Relaxed structures: CaO2

In CaO2, every Ca atom was replaced by Mg or Sr. Each began in the structure of CaO2, and the atoms and the lattice relaxed within its symmetry.

CaO2 (Cmcm), relaxed in BLYP (SIESTA):
{"group": "Cmcm", "cell": {"a": 4.607, "b": 8.398, "c": 4.667}, "sites": [["Ca", "4c", 0, 0.1474, 0.75], ["O", "8g", 0.1691, 0.1285, 0.25]]}

MgO2 (Cmcm), unstable to distortion according to a learned potential, relaxed in HSE06 (VASP):
{"group": "Cmcm", "cell": {"a": 4.071, "b": 7.256, "c": 4.15}, "sites": [["Mg", "4c", 0, 0.1462, 0.75], ["O", "8g", 0.1837, 0.1275, 0.25]]}

MgO2 (Cmcm), unstable to distortion according to a learned potential, relaxed in r2SCAN (VASP):
{"group": "Cmcm", "cell": {"a": 4.03, "b": 7.318, "c": 4.111}, "sites": [["Mg", "4c", 0, 0.1447, 0.75], ["O", "8g", 0.1893, 0.1265, 0.25]]}

MgO2 (Cmcm), unstable to distortion according to a learned potential, relaxed in TM (VASP):
{"group": "Cmcm", "cell": {"a": 4.0, "b": 7.389, "c": 4.09}, "sites": [["Mg", "4c", 0, 0.1432, 0.75], ["O", "8g", 0.1932, 0.1257, 0.25]]}

MgO2 (Cmcm), unstable to distortion according to a learned potential, relaxed in BLYP (SIESTA):
{"group": "Cmcm", "cell": {"a": 4.167, "b": 7.543, "c": 4.234}, "sites": [["Mg", "4c", 0, 0.145, 0.75], ["O", "8g", 0.1891, 0.1264, 0.25]]}

SrO2 (Cmcm), relaxed in HSE06 (VASP):
{"group": "Cmcm", "cell": {"a": 5.126, "b": 8.33, "c": 4.907}, "sites": [["O", "8g", 0.1446, 0.1335, 0.25], ["Sr", "4c", 0, 0.1585, 0.75]]}

SrO2 (Cmcm), relaxed in TM (VASP) (doubtful: it relaxed to a cell whose proportions differ from the given one's by over 8%):
{"group": "Cmcm", "cell": {"a": 4.877, "b": 8.612, "c": 4.892}, "sites": [["O", "8g", 0.1566, 0.1301, 0.25], ["Sr", "4c", 0, 0.1519, 0.75]]}

SrO2 (Cmcm), relaxed in BLYP (SIESTA):
{"group": "Cmcm", "cell": {"a": 5.015, "b": 8.767, "c": 5.008}, "sites": [["O", "8g", 0.1557, 0.1307, 0.75], ["Sr", "4c", 0, 0.1523, 0.25]]}

SrO2 (Cmcm), held on the lattice of CaO2, relaxed in HSE06 (VASP):
{"group": "Cmcm", "cell": {"a": 4.605, "b": 8.131, "c": 4.583}, "sites": [["O", "8g", 0.1594, 0.1245, 0.75], ["Sr", "4c", 0, 0.1583, 0.25]]}

SrO2 (Cmcm), held on the lattice of CaO2, relaxed in r2SCAN (VASP):
{"group": "Cmcm", "cell": {"a": 4.463, "b": 8.268, "c": 4.572}, "sites": [["O", "8g", 0.1678, 0.1228, 0.25], ["Sr", "4c", 0, 0.1544, 0.75]]}

SrO2 (Cmcm), held on the lattice of CaO2, relaxed in TM (VASP) (doubtful: it relaxed to a cell whose proportions differ from the given one's by over 8%):
{"group": "Cmcm", "cell": {"a": 4.342, "b": 8.386, "c": 4.558}, "sites": [["O", "8g", 0.1749, 0.1215, 0.25], ["Sr", "4c", 0, 0.1507, 0.75]]}

SrO2 (Cmcm), held on the lattice of CaO2, relaxed in BLYP (SIESTA):
{"group": "Cmcm", "cell": {"a": 4.607, "b": 8.398, "c": 4.667}, "sites": [["O", "8g", 0.1676, 0.1235, 0.25], ["Sr", "4c", 0, 0.1551, 0.75]]}
